Relaxed crystal structures

SrO (Fm-3m), relaxed in SCAN:
{"group": "Fm-3m", "cell": {"a": 5.142}, "sites": [["Sr", "4a", 0, 0, 0], ["O", "4b", 0.5, 0.5, 0.5]]}

La2O3 (P-3m1), relaxed in SCAN:
{"group": "P-3m1", "cell": {"a": 3.921, "c": 6.119}, "sites": [["La", "2d", "1/3", "2/3", 0.2463], ["O", "1a", 0, 0, 0], ["O", "2d", "1/3", "2/3", 0.6473]]}
